Relaxed structures from a DFT study of ZnEt2 adsorbed on bare rutile TiO2(110)

They can include metastable forms and reference structures, such as a clean host or a free molecule. Learned potentials proposed many of the starting structures, and made any amorphous part.

A slab (C4H22O78Ti36Zn), relaxed in r2SCAN+rVV10 with the first 54 atoms held:
141
Lattice="10.9719 0 0 3.3121 10.4601 0 0 0 34" pbc="T T F"
H 0.693 0.504 5
H 3.074 2.247 5
H 5.455 3.991 5
H 7.835 5.734 5
H 10.216 7.477 5
H 12.597 9.221 5
H 6.201 1.511 5.433
O 2.484 1.582 5.391
O 4.865 3.325 5.391
H 8.581 3.255 5.433
H 10.962 4.998 5.433
O 7.245 5.068 5.391
H 2.371 6.741 5.433
O 9.626 6.812 5.391
H 4.751 8.485 5.433
O 12.007 8.555 5.391
H 7.132 10.228 5.433
O 3.415 10.299 5.391
O 6.676 0.872 6.001
O 9.057 2.615 6.001
O 11.438 4.358 6.001
O 2.846 6.102 6.001
O 5.227 7.845 6.001
O 7.608 9.588 6.001
Ti 0 0 7.27
Ti 5.486 0 7.27
O 9.032 0.152 7.27
O 4.321 1.591 7.27
Ti 2.381 1.743 7.27
Ti 7.867 1.743 7.27
O 11.413 1.895 7.27
O 6.701 3.335 7.27
Ti 4.761 3.487 7.27
Ti 10.247 3.487 7.27
O 2.821 3.639 7.27
O 9.082 5.078 7.27
Ti 1.656 5.23 7.27
Ti 7.142 5.23 7.27
O 5.202 5.382 7.27
O 11.463 6.821 7.27
Ti 4.037 6.973 7.27
Ti 9.523 6.973 7.27
O 7.583 7.125 7.27
O 2.871 8.565 7.27
Ti 6.417 8.717 7.27
Ti 11.903 8.717 7.27
O 9.963 8.869 7.27
O 5.252 10.308 7.27
O 6.676 0.872 8.538
O 9.057 2.615 8.538
O 11.438 4.358 8.538
O 2.846 6.102 8.538
O 5.227 7.845 8.538
O 7.608 9.588 8.538
O 2.405 1.716 9.316
O 4.788 3.464 9.311
O 7.165 5.211 9.311
O 9.546 6.958 9.311
O 11.925 8.697 9.309
O 3.345 10.446 9.313
Ti 1.218 0.853 10.482
Ti 3.585 2.605 10.473
O 2.426 4.181 10.535
Ti 5.976 4.339 10.468
Ti 11.444 4.337 10.529
O 4.806 5.922 10.545
Ti 2.876 6.097 10.543
Ti 8.346 6.099 10.466
Ti 10.734 7.833 10.474
Ti 13.111 9.586 10.461
O 8.645 0.699 10.551
Ti 6.688 0.854 10.567
O 4.752 1.021 10.582
O 11.027 2.442 10.553
O 7.126 2.763 10.582
O 9.515 4.512 10.569
O 11.884 6.249 10.571
O 7.185 7.666 10.566
O 3.291 7.988 10.565
O 9.576 9.417 10.551
O 5.678 9.733 10.6
Ti 9.076 2.603 10.702
Ti 5.243 7.83 10.689
Ti 7.625 9.573 10.679
O 2.399 1.745 11.874
O 4.764 3.492 11.855
O 7.161 5.218 11.86
O 9.524 6.978 11.857
O 11.918 8.722 11.856
O 3.327 10.442 11.86
O 6.722 0.835 12.549
O 11.458 4.316 12.543
O 2.884 6.078 12.527
O 9.102 2.603 12.579
O 5.229 7.791 12.587
O 7.644 9.549 12.575
Ti 4.787 3.47 13.636
Ti 7.186 5.184 13.645
Ti 9.508 6.98 13.642
Ti 11.928 8.728 13.641
Ti 3.344 10.429 13.645
Ti 2.411 1.708 13.665
Ti 12.623 5.334 13.685
Ti 7.806 1.656 13.854
O 11.461 6.834 13.915
O 9.091 0.108 13.986
O 4.337 1.605 13.964
O 11.462 1.834 13.987
O 6.71 3.334 13.95
Ti 10.377 3.52 13.978
O 2.878 3.583 14.034
O 9.106 5.099 13.983
O 5.262 5.312 14.022
Ti 4.102 6.96 14.049
O 7.623 7.058 14.001
O 2.856 8.562 13.999
Ti 6.448 8.698 14.025
O 10.023 8.806 14.028
O 5.253 10.311 13.976
Ti 8.803 10.427 14.03
O 6.725 0.872 15.075
O 9.096 2.602 15.147
O 11.533 4.335 15.088
O 2.822 5.996 15.095
O 5.241 7.818 15.127
O 7.624 9.57 15.116
H 3.162 1.416 16.231
Zn 2.428 4.426 16.154
H 1.416 1.643 16.486
C 9.084 2.52 16.572
H 8.873 1.482 16.848
H 7.045 3.167 16.795
H 10.084 2.782 16.937
H 8.243 4.483 16.866
C 2.4 1.706 16.964
C 8.037 3.448 17.151
C 2.664 3.101 17.538
H 2.429 0.923 17.728
H 3.664 3.155 17.974
H 8.043 3.388 18.241
H 1.961 3.32 18.346
